Relaxed point defects in KAlSb4 (Pnma)

Each is one defect in a periodic cell, named by the atoms that it adds and removes. Nearby atoms may have rearranged, and its site needn't be the most stable one. Unless it was free, the lattice is the bulk crystal's, which may come from another functional.

K in place of one Al atom (Al11K13Sb48, charge +3, atomic moments summing to 0.5 μB), relaxed in r2SCAN:
72
Lattice="10.5418 0 0 0 12.7398 0 0 0 18.0968" pbc="T T T"
Sb 10.355 9.525 0.828
Sb 10.211 5.158 0.929
K 7.09 3.219 1.332
K 7.27 7.439 1.314
K 7.384 11.55 1.322
Sb 3.988 11.208 1.797
Sb 3.553 7.128 1.9
K 1.021 12.706 1.923
Al 2.085 9.344 2.349
Al 1.824 5.162 2.579
Sb 2.875 2.644 2.78
Sb 6.528 1.023 4.125
Sb 6.437 5.314 4.128
Sb 6.4 9.566 4.142
Sb 4.519 11.758 4.513
Sb 9.598 3.399 4.629
Sb 4.518 7.43 4.576
Sb 9.704 7.668 4.563
Sb 9.944 11.854 4.648
Sb 4.723 3.145 4.902
Sb 1.252 9.612 4.92
Sb 1.207 1.517 5.017
Sb 0.947 5.476 5.063
Al 7.219 1.075 6.729
Al 7.17 5.376 6.724
Al 7.198 9.62 6.729
Sb 8.731 7.51 7.231
Sb 8.845 11.731 7.241
Sb 8.697 3.239 7.303
K 1.947 11.744 7.839
K 1.886 7.524 7.879
K 1.866 3.313 7.992
Sb 4.926 1.058 8.176
Sb 4.891 5.388 8.164
Sb 4.948 9.636 8.208
Sb 5.614 3.228 9.934
Sb 5.638 7.478 9.988
Sb 5.668 11.726 10.035
K 8.683 1.099 10.217
K 8.648 5.371 10.252
K 8.675 9.525 10.25
Sb 1.809 1.066 10.916
Sb 1.812 5.324 10.91
Sb 1.822 9.587 10.903
Al 3.36 3.195 11.439
Al 3.357 7.456 11.436
Al 3.376 11.703 11.469
Sb 9.343 3.2 13.046
Sb 9.315 11.667 13.018
Sb 9.358 7.41 13.152
Sb 6.114 1.029 13.401
Sb 0.661 1.029 13.522
Sb 0.731 5.269 13.535
Sb 0.706 9.54 13.521
Sb 6.016 9.471 13.646
Sb 5.995 5.318 13.653
Sb 4.194 3.117 14.008
Sb 4.042 7.434 14.024
Sb 4.226 11.716 14.039
Al 8.587 3.322 15.601
Al 8.532 11.5 15.566
Al 8.649 7.386 15.746
Sb 7.013 1.041 16.194
Sb 7.014 5.322 16.334
Sb 7.028 9.459 16.324
K 3.441 5.316 16.823
Sb 0.428 11.434 16.792
K 3.32 1.011 16.853
Sb 0.453 3.359 16.914
K 3.441 9.411 16.874
Sb 0.387 7.299 17.213
Sb 9.531 1.053 17.684

K in place of one Al atom (Al11K13Sb48, charge +1, atomic moments summing to 0.5 μB), loosely relaxed in r2SCAN:
72
Lattice="10.5418 0 0 0 12.7398 0 0 0 18.0968" pbc="T T T"
Sb 9.608 1.089 0.006
Sb 10.213 5.177 0.937
Sb 10.342 9.513 0.859
K 7.075 3.225 1.299
K 7.2 7.484 1.252
K 7.362 11.517 1.277
Sb 4.038 11.153 1.555
Sb 3.545 7.104 1.887
K 1.205 12.621 2.082
Al 2.164 9.373 2.274
Al 1.832 5.166 2.608
Sb 2.886 2.675 2.817
Sb 6.551 1.023 4.1
Sb 6.477 5.327 4.125
Sb 6.503 9.558 4.178
Sb 4.555 11.697 4.279
Sb 4.569 7.45 4.544
Sb 9.623 3.404 4.649
Sb 9.74 7.677 4.589
Sb 9.958 11.857 4.699
Sb 4.762 3.156 4.91
Sb 1.311 9.625 4.885
Sb 1.226 1.525 5.06
Sb 0.968 5.479 5.093
Al 7.218 1.042 6.715
Al 7.202 5.393 6.725
Al 7.231 9.593 6.748
Sb 8.679 3.224 7.31
Sb 8.796 7.501 7.274
Sb 8.855 11.721 7.295
K 1.923 7.545 7.835
K 1.968 11.738 7.802
K 1.873 3.325 7.983
Sb 4.905 5.398 8.146
Sb 4.935 1.05 8.177
Sb 4.973 9.637 8.21
Sb 5.599 3.235 9.935
Sb 5.629 7.475 9.995
Sb 5.653 11.722 10.058
K 8.637 1.101 10.252
K 8.635 5.359 10.259
K 8.644 9.541 10.278
Sb 1.794 1.069 10.864
Sb 1.783 5.336 10.856
Sb 1.79 9.575 10.854
Al 3.328 3.208 11.421
Al 3.332 7.452 11.414
Al 3.334 11.69 11.448
Sb 9.339 3.209 13.04
Sb 9.322 11.677 13.021
Sb 9.345 7.418 13.134
Sb 0.677 1.04 13.485
Sb 5.942 1.031 13.492
Sb 0.721 5.281 13.493
Sb 0.698 9.544 13.487
Sb 5.949 5.279 13.634
Sb 5.949 9.507 13.608
Sb 4.054 3.16 14.013
Sb 4.028 7.42 14.002
Sb 4.068 11.679 14.035
Al 8.594 3.233 15.609
Al 8.531 11.599 15.581
Al 8.611 7.395 15.718
Sb 7.076 1.062 16.21
Sb 7.031 9.499 16.247
Sb 7.032 5.29 16.284
K 3.405 5.305 16.837
K 3.392 9.402 16.827
K 3.408 0.947 16.947
Sb 0.358 11.53 16.922
Sb 0.432 3.298 16.981
Sb 0.348 7.316 17.202

K in place of one Al atom (Al11K13Sb48, charge -1, atomic moments summing to 0.5 μB), loosely relaxed in r2SCAN:
72
Lattice="10.5418 0 0 0 12.7398 0 0 0 18.0968" pbc="T T T"
Sb 9.462 1.074 0.298
Sb 10.206 5.271 0.899
Sb 10.22 9.6 0.882
K 7.127 3.288 1.267
K 7.187 7.423 1.252
K 7.188 11.569 1.312
Sb 3.703 3.387 1.714
Sb 3.77 11.419 1.731
Sb 3.487 7.433 1.808
K 1.425 0.991 2.243
Al 1.949 5.266 2.368
Al 1.952 9.589 2.371
Sb 6.433 1.063 4.113
Sb 6.479 5.287 4.132
Sb 6.555 9.512 4.135
Sb 4.485 3.205 4.428
Sb 4.559 11.653 4.439
Sb 4.591 7.441 4.457
Sb 9.881 7.446 4.569
Sb 10.085 3.065 4.738
Sb 10.057 11.825 4.768
Sb 1.301 5.311 4.993
Sb 1.27 9.539 4.988
Sb 1.49 1.035 5.475
Al 7.199 1.057 6.697
Al 7.232 5.318 6.696
Al 7.24 9.522 6.713
Sb 8.833 7.42 7.227
Sb 8.746 3.184 7.261
Sb 8.737 11.669 7.285
K 1.983 7.426 7.818
K 1.886 3.263 8.007
K 1.879 11.586 8.024
Sb 4.95 1.066 8.224
Sb 4.97 5.312 8.19
Sb 4.961 9.541 8.173
Sb 5.633 3.188 10.049
Sb 5.642 7.431 10.01
Sb 5.626 11.664 10.031
K 8.621 1.071 10.215
K 8.651 5.333 10.202
K 8.641 9.533 10.218
Sb 1.792 1.061 10.896
Sb 1.785 5.331 10.857
Sb 1.774 9.53 10.863
Al 3.341 7.434 11.428
Al 3.322 3.202 11.459
Al 3.32 11.658 11.453
Sb 9.297 3.232 13.016
Sb 9.295 11.668 13.011
Sb 9.319 7.439 13.115
Sb 5.909 1.061 13.421
Sb 0.625 1.055 13.494
Sb 0.69 5.289 13.483
Sb 0.678 9.55 13.488
Sb 5.915 5.306 13.64
Sb 5.929 9.542 13.643
Sb 4.03 3.18 14.035
Sb 4.002 7.45 14.026
Sb 4.048 11.714 14.023
Al 8.581 3.229 15.602
Al 8.581 11.655 15.597
Al 8.599 7.438 15.708
Sb 7.121 1.069 16.183
Sb 7.045 5.322 16.259
Sb 7.053 9.558 16.265
K 3.504 1.059 16.918
K 3.368 5.343 16.863
K 3.352 9.536 16.851
Sb 0.317 3.196 17.092
Sb 0.318 11.685 17.085
Sb 0.329 7.426 17.197

K in place of one Sb atom (Al12K13Sb47, charge +2), loosely relaxed in r2SCAN:
72
Lattice="10.5418 0 0 0 12.7398 0 0 0 18.0968" pbc="T T T"
Sb 9.98 0.996 0.875
Sb 10.129 9.579 0.935
Sb 9.98 5.322 1.029
K 7.227 3.186 1.211
K 7.012 7.445 1.17
K 7.064 11.664 1.167
Sb 3.447 11.739 1.695
Sb 3.32 7.275 1.826
K 2.939 3.298 2.155
Al 1.945 9.556 2.275
Al 1.305 0.221 2.576
Al 1.129 6.203 2.935
Sb 5.912 1.305 4.007
Sb 6.339 9.58 3.99
Sb 6.175 5.179 4.087
Sb 9.78 7.819 4.172
Sb 4.327 11.688 4.423
Sb 4.457 7.464 4.452
Sb 10.143 11.674 4.534
Sb 10.068 3.149 4.598
Sb 1.416 9.522 4.931
Sb 1.493 1.09 5.077
Sb 1.739 4.89 5.158
Sb 4.406 3.374 5.471
Al 7.109 1.118 6.451
Al 7.308 5.325 6.544
Al 7.26 9.482 6.512
Sb 8.954 7.406 6.902
Sb 8.672 11.722 6.997
Sb 8.745 3.135 7.12
K 2.02 7.38 7.849
K 1.932 11.625 7.906
Sb 4.951 1.054 8.097
K 1.795 3.115 8.134
Sb 5.098 5.346 8.14
Sb 5.045 9.521 8.075
Sb 5.675 3.16 9.921
Sb 5.727 11.645 9.883
Sb 5.742 7.49 9.978
K 8.684 5.301 10.246
K 8.749 9.539 10.187
K 8.683 1.058 10.256
Sb 1.864 1.025 10.921
Sb 1.853 5.32 10.901
Sb 1.855 9.547 10.88
Al 3.407 3.183 11.406
Al 3.437 7.439 11.384
Al 3.458 11.649 11.374
Sb 9.397 11.676 13.121
Sb 9.465 3.191 13.192
Sb 9.423 7.424 13.164
Sb 0.777 9.54 13.532
Sb 0.788 1.003 13.562
Sb 6.106 1.064 13.59
Sb 0.823 5.299 13.56
Sb 6.086 5.277 13.606
Sb 6.146 9.523 13.576
Sb 4.207 7.463 13.947
Sb 4.235 11.657 13.933
Sb 4.169 3.189 13.971
Al 8.63 7.426 15.745
Al 8.606 11.666 15.697
Al 8.71 3.191 15.776
Sb 7.099 1.079 16.273
Sb 7.091 5.286 16.282
Sb 7.073 9.544 16.268
K 3.29 0.96 16.574
K 3.292 5.426 16.593
K 3.34 9.523 16.755
Sb 0.335 11.665 17.175
Sb 0.304 7.389 17.302
Sb 0.431 3.207 17.404

K in place of one Sb atom (Al12K13Sb47, charge -2), relaxed in r2SCAN:
72
Lattice="10.5418 0 0 0 12.7398 0 0 0 18.0968" pbc="T T T"
Sb 10.186 1.064 0.92
Sb 10.196 5.301 0.931
Sb 10.203 9.561 0.918
K 6.905 3.186 1.105
K 7.215 7.394 1.319
K 7.215 11.679 1.317
Sb 3.535 11.682 1.731
Sb 3.438 3.181 1.782
Sb 3.521 7.456 1.776
Al 1.957 1.022 2.418
Al 1.962 5.344 2.418
Al 1.975 9.582 2.355
K 9.552 3.162 4.034
Sb 6.523 9.504 4.023
Sb 6.459 1.102 4.123
Sb 6.358 5.277 4.158
Sb 4.569 11.671 4.411
Sb 4.444 3.174 4.454
Sb 4.458 7.436 4.477
Sb 10 7.343 4.555
Sb 9.929 11.795 4.556
Sb 1.174 9.598 4.934
Sb 1.487 0.909 5.015
Sb 1.497 5.372 4.998
Al 7.262 9.549 6.579
Al 7.247 1.166 6.726
Al 7.246 5.205 6.726
Sb 8.77 7.401 7.155
Sb 8.757 11.708 7.172
Sb 8.79 3.187 7.37
K 1.78 3.168 7.719
K 1.921 7.44 7.771
K 1.912 11.659 7.832
Sb 4.972 9.547 8.093
Sb 4.907 1.086 8.168
Sb 4.917 5.291 8.188
Sb 5.611 11.666 9.943
Sb 5.599 3.178 10.021
Sb 5.619 7.446 9.962
K 8.653 9.558 10.13
K 8.613 1.09 10.213
K 8.619 5.297 10.202
Sb 1.776 1.055 10.887
Sb 1.78 5.319 10.877
Sb 1.783 9.554 10.882
Al 3.31 3.188 11.431
Al 3.344 7.436 11.424
Al 3.343 11.678 11.42
Sb 9.324 3.204 13.13
Sb 9.296 7.458 13.115
Sb 9.292 11.687 13.115
Sb 0.677 1.034 13.523
Sb 0.682 5.318 13.517
Sb 0.673 9.55 13.511
Sb 5.95 1.06 13.63
Sb 5.951 5.288 13.635
Sb 5.972 9.54 13.665
Sb 4.026 3.2 14.04
Sb 4.046 7.444 14.028
Sb 4.048 11.689 14.021
Al 8.619 3.192 15.725
Al 8.602 7.449 15.72
Al 8.598 11.671 15.72
Sb 7.062 1.062 16.261
Sb 7.062 5.318 16.266
Sb 7.051 9.557 16.312
K 3.349 1.065 16.906
K 3.349 5.328 16.919
K 3.384 9.56 16.911
Sb 0.351 3.185 17.196
Sb 0.331 7.428 17.194
Sb 0.334 11.683 17.183

K in place of one Sb atom (Al12K13Sb47, charge +1, atomic moments summing to 0.4 μB), relaxed in r2SCAN:
72
Lattice="10.5418 0 0 0 12.7398 0 0 0 18.0968" pbc="T T T"
Sb 10.104 1.033 0.837
Sb 10.223 9.643 0.894
Sb 10.032 5.343 0.992
K 7.29 3.162 1.224
K 7.059 7.473 1.193
K 7.209 11.7 1.229
Sb 3.606 11.766 1.64
Sb 3.341 7.315 1.84
K 2.811 3.072 2.14
Al 2.009 9.66 2.255
Al 1.28 12.691 2.517
Al 1.175 6.188 2.921
Sb 6.431 9.585 4.027
Sb 6.045 1.253 4.081
Sb 6.194 5.205 4.095
Sb 9.771 7.754 4.164
Sb 4.41 11.681 4.387
Sb 4.498 7.503 4.459
Sb 9.97 11.717 4.531
Sb 10.056 3.125 4.586
Sb 1.294 9.584 4.871
Sb 1.419 1.001 4.999
Sb 1.748 4.843 5.103
Sb 4.438 3.35 5.422
Al 7.148 1.054 6.575
Al 7.306 5.304 6.561
Al 7.265 9.52 6.593
Sb 8.934 7.394 6.913
Sb 8.767 3.129 7.136
Sb 8.692 11.694 7.204
K 2.002 7.386 7.788
K 1.86 11.624 7.91
Sb 4.92 1.053 8.128
K 1.801 3.085 8.093
Sb 5.068 5.341 8.129
Sb 4.997 9.524 8.09
Sb 5.66 3.171 9.93
Sb 5.673 11.64 9.914
Sb 5.717 7.482 9.975
K 8.642 1.058 10.248
K 8.681 5.312 10.204
K 8.714 9.547 10.202
Sb 1.836 1.038 10.936
Sb 1.837 5.322 10.881
Sb 1.832 9.542 10.888
Al 3.389 3.191 11.408
Al 3.418 7.437 11.387
Al 3.415 11.654 11.397
Sb 9.394 7.419 13.149
Sb 9.367 11.689 13.104
Sb 9.433 3.211 13.169
Sb 0.803 5.306 13.538
Sb 0.735 9.542 13.526
Sb 0.749 1.023 13.562
Sb 6.084 1.075 13.606
Sb 6.068 5.289 13.624
Sb 6.119 9.533 13.595
Sb 4.147 3.203 13.977
Sb 4.181 7.469 13.955
Sb 4.211 11.668 13.956
Al 8.627 7.437 15.74
Al 8.6 11.677 15.687
Al 8.707 3.216 15.759
Sb 7.108 1.095 16.281
Sb 7.085 5.299 16.298
Sb 7.072 9.556 16.281
K 3.299 0.98 16.6
K 3.321 5.457 16.64
K 3.354 9.532 16.788
Sb 0.356 11.702 17.099
Sb 0.453 3.277 17.323
Sb 0.316 7.407 17.26

K in place of one Sb atom (Al12K13Sb47, charge -1, atomic moments summing to 0.5 μB), relaxed in r2SCAN:
72
Lattice="10.5418 0 0 0 12.7398 0 0 0 18.0968" pbc="T T T"
Sb 10.2 1.054 0.908
Sb 10.178 5.291 0.927
Sb 10.194 9.565 0.913
K 6.905 3.182 1.066
K 7.192 7.39 1.258
K 7.207 11.671 1.275
Sb 3.557 11.657 1.732
Sb 3.435 3.164 1.804
Sb 3.486 7.451 1.797
Al 1.96 0.991 2.401
Al 1.945 5.322 2.399
Al 1.953 9.591 2.359
K 9.549 3.139 3.965
Sb 6.542 9.47 4.049
Sb 6.499 1.102 4.113
Sb 6.381 5.261 4.155
Sb 4.625 11.658 4.397
Sb 4.476 3.151 4.463
Sb 4.506 7.434 4.46
Sb 9.984 7.371 4.589
Sb 9.846 11.785 4.553
Sb 1.176 9.644 4.944
Sb 1.464 0.859 4.998
Sb 1.488 5.411 5.027
Al 7.248 9.554 6.627
Al 7.265 1.179 6.722
Al 7.258 5.22 6.726
Sb 8.772 7.416 7.182
Sb 8.751 11.712 7.189
Sb 8.833 3.211 7.327
K 1.828 3.149 7.765
K 1.907 7.475 7.854
K 1.92 11.673 7.88
Sb 4.955 9.552 8.111
Sb 4.927 1.097 8.154
Sb 4.932 5.303 8.173
Sb 5.614 11.678 9.94
Sb 5.59 3.189 10.012
Sb 5.615 7.446 9.966
K 8.615 1.112 10.216
K 8.617 5.288 10.219
K 8.653 9.564 10.174
Sb 1.771 1.058 10.894
Sb 1.77 5.323 10.885
Sb 1.784 9.559 10.892
Al 3.302 3.194 11.431
Al 3.337 7.437 11.43
Al 3.343 11.685 11.421
Sb 9.328 3.202 13.131
Sb 9.297 7.452 13.123
Sb 9.295 11.694 13.113
Sb 0.681 1.037 13.53
Sb 0.683 5.314 13.526
Sb 0.666 9.552 13.518
Sb 5.947 1.066 13.625
Sb 5.949 5.289 13.628
Sb 5.976 9.54 13.648
Sb 4.024 3.203 14.032
Sb 4.052 7.448 14.024
Sb 4.055 11.688 14.015
Al 8.611 3.19 15.72
Al 8.592 7.445 15.72
Al 8.587 11.674 15.712
Sb 7.053 1.064 16.26
Sb 7.055 5.313 16.261
Sb 7.044 9.557 16.298
K 3.345 1.055 16.885
K 3.349 5.326 16.895
K 3.374 9.557 16.886
Sb 0.35 3.185 17.193
Sb 0.322 7.421 17.204
Sb 0.33 11.676 17.171

Al in place of one K atom (Al13K11Sb48, charge +2), relaxed in r2SCAN:
72
Lattice="10.5418 0 0 0 12.7398 0 0 0 18.0968" pbc="T T T"
Sb 10.167 1.299 1.043
Sb 10.17 5.103 1.044
K 7.083 7.32 1.056
Sb 10.118 9.554 1.082
K 7.074 11.81 1.054
Sb 3.428 7.42 1.706
Sb 3.416 11.695 1.695
Sb 3.542 3.19 1.763
Al 1.984 1.121 2.412
Al 1.982 5.264 2.416
Al 1.955 9.556 2.402
Al 8.415 3.187 2.57
Sb 6.6 9.561 3.916
Sb 6.599 1.248 4.004
Sb 6.617 5.086 3.997
Sb 4.757 7.39 4.224
Sb 4.715 11.748 4.224
Sb 4.543 3.196 4.419
Sb 9.877 7.451 4.557
Sb 9.9 11.694 4.559
Sb 10.084 3.184 4.854
Sb 1.369 0.959 5.023
Sb 1.34 5.395 5.021
Sb 1.253 9.547 4.991
Al 7.223 1.064 6.644
Al 7.232 5.287 6.637
Al 7.182 9.555 6.56
Sb 8.727 7.442 7.161
Sb 8.74 11.665 7.161
Sb 8.735 3.176 7.345
K 1.898 3.177 7.939
Sb 4.887 1.042 8.018
Sb 4.883 5.306 7.994
K 1.833 7.453 7.953
Sb 4.885 9.55 7.999
K 1.836 11.648 7.958
Sb 5.574 3.184 9.817
Sb 5.566 7.424 9.821
Sb 5.564 11.655 9.844
K 8.578 1.023 10.34
K 8.578 5.34 10.332
K 8.573 9.548 10.295
Sb 1.735 1.058 10.863
Sb 1.729 5.306 10.856
Sb 1.735 9.548 10.894
Al 3.305 3.187 11.351
Al 3.308 7.421 11.351
Al 3.305 11.678 11.361
Sb 9.342 3.19 13.149
Sb 9.38 7.45 13.193
Sb 9.389 11.668 13.197
Sb 5.956 1.039 13.53
Sb 0.731 1.057 13.536
Sb 0.723 5.275 13.526
Sb 5.966 5.29 13.543
Sb 0.76 9.528 13.571
Sb 5.931 9.541 13.563
Sb 4.057 3.192 13.921
Sb 4.042 7.425 13.928
Sb 4.036 11.697 13.939
Al 8.516 3.188 15.71
Al 8.491 7.429 15.726
Al 8.482 11.678 15.723
Sb 6.957 1.083 16.2
Sb 6.962 5.289 16.215
Sb 6.938 9.553 16.232
K 3.322 1.076 16.774
K 3.33 5.303 16.778
K 3.213 9.545 16.759
Sb 0.293 3.198 17.143
Sb 0.113 7.38 17.371
Sb 0.089 11.747 17.388

Al in place of one K atom (Al13K11Sb48, charge -2), relaxed in r2SCAN:
72
Lattice="10.5418 0 0 0 12.7398 0 0 0 18.0968" pbc="T T T"
Sb 10.077 9.626 0.944
Sb 9.899 1.218 1.13
Sb 10.023 5.148 1.081
K 7.057 7.327 1.144
K 7.054 11.74 1.163
Sb 3.426 3.152 1.767
Sb 3.364 7.405 1.78
Sb 3.373 11.724 1.781
Al 1.868 9.556 2.342
Al 1.786 1.113 2.382
Al 1.871 5.237 2.388
Al 8.447 3.19 2.706
Sb 6.602 5.096 3.897
Sb 6.673 1.183 3.995
Sb 6.393 9.452 3.984
Sb 4.698 11.745 4.335
Sb 4.551 3.174 4.381
Sb 4.318 7.499 4.47
Sb 9.813 11.72 4.529
Sb 9.962 7.426 4.573
Sb 10.135 3.194 4.915
Sb 1.355 0.917 5.034
Sb 1.346 9.534 4.96
Sb 1.453 5.375 5.05
Al 7.247 5.239 6.527
Al 7.194 9.516 6.547
Al 7.257 1.066 6.622
Sb 8.737 7.396 7.153
Sb 8.734 11.635 7.168
Sb 8.752 3.173 7.398
K 1.876 7.467 7.848
K 1.948 3.173 7.884
K 1.88 11.631 7.86
Sb 4.914 1.056 8.014
Sb 4.927 5.316 7.982
Sb 4.914 9.55 8.031
Sb 5.56 3.19 9.841
Sb 5.585 7.42 9.857
Sb 5.582 11.675 9.859
K 8.591 9.535 10.203
K 8.57 1.034 10.283
K 8.569 5.327 10.302
Sb 1.745 1.051 10.843
Sb 1.746 9.541 10.823
Sb 1.745 5.303 10.854
Al 3.314 3.178 11.363
Al 3.319 7.433 11.353
Al 3.314 11.661 11.35
Sb 9.34 11.644 13.109
Sb 9.307 3.193 13.163
Sb 9.356 7.464 13.165
Sb 0.68 1.033 13.492
Sb 0.696 5.282 13.514
Sb 0.753 9.546 13.535
Sb 6.01 1.013 13.564
Sb 5.993 5.292 13.559
Sb 5.964 9.526 13.589
Sb 4.095 3.172 13.937
Sb 4.051 7.42 13.944
Sb 4.058 11.685 13.938
Al 8.644 11.647 15.723
Al 8.564 3.168 15.773
Al 8.591 7.431 15.754
Sb 7.031 1.023 16.228
Sb 7.008 5.296 16.222
Sb 7.019 9.556 16.241
K 3.306 9.521 16.836
K 3.337 1.05 16.863
K 3.321 5.27 16.872
Sb 0.369 11.543 17.118
Sb 0.244 3.139 17.308
Sb 0.218 7.426 17.355

Al in place of one K atom (Al13K11Sb48, charge +1, atomic moments summing to 0.5 μB), relaxed in r2SCAN:
72
Lattice="10.5418 0 0 0 12.7398 0 0 0 18.0968" pbc="T T T"
Sb 10.136 5.141 1.045
Sb 10.135 1.236 1.055
K 7.067 7.323 1.07
Sb 10.093 9.557 1.059
K 7.069 11.793 1.068
Sb 3.413 7.425 1.729
Sb 3.421 11.689 1.724
Sb 3.531 3.188 1.766
Al 1.967 1.113 2.402
Al 1.959 5.26 2.404
Al 1.923 9.558 2.391
Al 8.348 3.184 2.53
Sb 6.576 9.544 3.929
Sb 6.602 1.195 3.984
Sb 6.589 5.15 3.977
Sb 4.681 7.416 4.287
Sb 4.697 11.715 4.276
Sb 4.572 3.19 4.407
Sb 9.901 7.439 4.574
Sb 9.903 11.698 4.561
Sb 10.076 3.187 4.819
Sb 1.369 0.968 5.02
Sb 1.359 5.377 5.025
Sb 1.263 9.547 4.992
Al 7.219 1.066 6.623
Al 7.223 5.294 6.614
Al 7.187 9.552 6.563
Sb 8.73 7.438 7.174
Sb 8.736 11.668 7.163
Sb 8.728 3.182 7.313
K 1.906 3.18 7.917
K 1.845 7.453 7.92
K 1.842 11.649 7.931
Sb 4.897 1.051 8.025
Sb 4.891 5.305 8.006
Sb 4.886 9.556 8.006
Sb 5.578 3.185 9.84
Sb 5.574 7.429 9.829
Sb 5.577 11.661 9.849
K 8.578 1.034 10.326
K 8.574 5.333 10.322
K 8.582 9.552 10.285
Sb 1.741 1.061 10.86
Sb 1.732 5.309 10.852
Sb 1.746 9.55 10.88
Al 3.316 7.422 11.35
Al 3.309 3.19 11.351
Al 3.314 11.679 11.357
Sb 9.343 3.19 13.159
Sb 9.373 7.453 13.182
Sb 9.383 11.671 13.189
Sb 5.959 1.04 13.532
Sb 0.731 1.054 13.53
Sb 0.72 5.281 13.522
Sb 5.975 5.291 13.543
Sb 0.757 9.531 13.555
Sb 5.937 9.539 13.562
Sb 4.059 3.195 13.924
Sb 4.046 7.424 13.932
Sb 4.036 11.697 13.941
Al 8.539 3.188 15.733
Al 8.518 7.43 15.73
Al 8.507 11.69 15.73
Sb 6.962 1.086 16.202
Sb 6.975 5.291 16.214
Sb 6.959 9.556 16.224
K 3.328 1.082 16.801
K 3.332 5.299 16.804
K 3.224 9.557 16.778
Sb 0.294 3.183 17.191
Sb 0.152 7.395 17.355
Sb 0.142 11.723 17.352

Al in place of one K atom (Al13K11Sb48, charge -1, atomic moments summing to 0.4 μB), relaxed in r2SCAN:
72
Lattice="10.5418 0 0 0 12.7398 0 0 0 18.0968" pbc="T T T"
Sb 10.066 9.574 0.994
Sb 9.998 1.18 1.079
Sb 10.029 5.164 1.069
K 7.034 7.319 1.116
K 7.037 11.747 1.128
Sb 3.456 3.164 1.748
Sb 3.364 7.406 1.766
Sb 3.394 11.692 1.77
Al 1.86 1.101 2.38
Al 1.881 5.235 2.385
Al 1.872 9.551 2.367
Al 8.344 3.182 2.626
Sb 6.526 5.171 3.944
Sb 6.63 1.153 3.973
Sb 6.453 9.476 3.967
Sb 4.657 11.691 4.345
Sb 4.556 3.152 4.371
Sb 4.464 7.439 4.403
Sb 9.87 11.702 4.542
Sb 9.95 7.406 4.582
Sb 10.105 3.18 4.852
Sb 1.378 0.938 5.023
Sb 1.425 5.353 5.043
Sb 1.288 9.543 4.979
Al 7.241 1.071 6.605
Al 7.231 5.256 6.564
Al 7.2 9.526 6.552
Sb 8.736 7.403 7.166
Sb 8.737 11.653 7.159
Sb 8.748 3.173 7.349
K 1.938 3.165 7.888
K 1.882 7.453 7.866
K 1.879 11.639 7.876
Sb 4.924 1.053 8.033
Sb 4.925 5.306 8.021
Sb 4.918 9.549 8.036
Sb 5.58 3.18 9.863
Sb 5.598 7.423 9.865
Sb 5.599 11.667 9.867
K 8.609 9.538 10.228
K 8.587 1.04 10.29
K 8.586 5.317 10.293
Sb 1.749 1.047 10.855
Sb 1.749 5.301 10.856
Sb 1.762 9.542 10.853
Al 3.317 3.175 11.362
Al 3.33 7.421 11.361
Al 3.329 11.667 11.361
Sb 9.355 11.658 13.143
Sb 9.332 3.19 13.165
Sb 9.361 7.45 13.167
Sb 0.706 1.037 13.514
Sb 0.714 5.282 13.519
Sb 0.748 9.533 13.533
Sb 5.986 1.021 13.556
Sb 5.981 5.29 13.553
Sb 5.96 9.527 13.581
Sb 4.078 3.179 13.938
Sb 4.053 11.682 13.95
Sb 4.051 7.423 13.951
Al 8.579 7.427 15.747
Al 8.589 11.669 15.731
Al 8.56 3.178 15.762
Sb 7.004 1.052 16.219
Sb 6.997 5.295 16.216
Sb 7.004 9.55 16.234
K 3.339 1.065 16.849
K 3.323 5.284 16.848
K 3.259 9.548 16.826
Sb 0.257 3.165 17.279
Sb 0.223 7.421 17.336
Sb 0.262 11.648 17.262

Al in place of one Sb atom (Al13K12Sb47, charge +2), relaxed in r2SCAN:
72
Lattice="10.5418 0 0 0 12.7398 0 0 0 18.0968" pbc="T T T"
Sb 10.067 1.071 0.868
Sb 10.06 5.306 0.86
Sb 10.156 9.555 0.901
K 7.125 11.666 1.149
K 7.109 3.186 1.167
K 7.119 7.44 1.151
Sb 3.497 7.39 1.789
Sb 3.5 11.705 1.757
Al 1.713 0.835 2.341
Al 1.7 5.522 2.345
Al 1.908 9.553 2.304
Al 2.713 3.176 3.282
Sb 6.398 9.541 4.028
Sb 6.295 1.106 4.055
Sb 6.302 5.235 4.067
Sb 4.483 7.44 4.478
Sb 9.889 7.472 4.453
Sb 4.469 11.68 4.452
Sb 9.914 11.699 4.48
Sb 9.85 3.191 4.607
Sb 1.28 9.553 4.925
Sb 1.304 1.084 5.042
Sb 1.266 5.273 5.03
Sb 4.615 3.192 5.165
Al 7.209 1.014 6.605
Al 7.215 5.322 6.602
Al 7.267 9.54 6.58
Sb 8.824 7.417 7.103
Sb 8.837 11.679 7.116
Sb 8.71 3.167 7.203
K 1.971 7.47 7.908
K 1.968 11.63 7.925
K 1.887 3.184 8.008
Sb 4.958 1.013 8.117
Sb 4.97 5.347 8.122
Sb 5.03 9.55 8.114
Sb 5.633 3.175 9.894
Sb 5.694 7.449 9.957
Sb 5.686 11.652 9.955
K 8.7 9.554 10.23
K 8.659 1.055 10.265
K 8.665 5.305 10.257
Sb 1.821 1.047 10.89
Sb 1.822 5.323 10.887
Sb 1.821 9.552 10.887
Al 3.369 3.186 11.398
Al 3.397 7.442 11.402
Al 3.393 11.668 11.405
Sb 9.384 3.191 13.122
Sb 9.368 7.437 13.117
Sb 9.372 11.683 13.123
Sb 0.743 1.036 13.533
Sb 0.742 5.295 13.529
Sb 0.735 9.532 13.528
Sb 6.032 1.051 13.592
Sb 6.038 5.29 13.589
Sb 6.059 9.543 13.594
Sb 4.125 3.199 13.967
Sb 4.146 7.452 13.972
Sb 4.139 11.678 13.976
Al 8.628 3.185 15.701
Al 8.602 7.435 15.695
Al 8.601 11.682 15.699
Sb 7.06 1.072 16.254
Sb 7.065 5.301 16.25
Sb 7.064 9.555 16.262
K 3.325 1.038 16.712
K 3.327 5.349 16.716
K 3.353 9.554 16.771
Sb 0.37 3.186 17.199
Sb 0.33 7.43 17.188
Sb 0.329 11.685 17.192
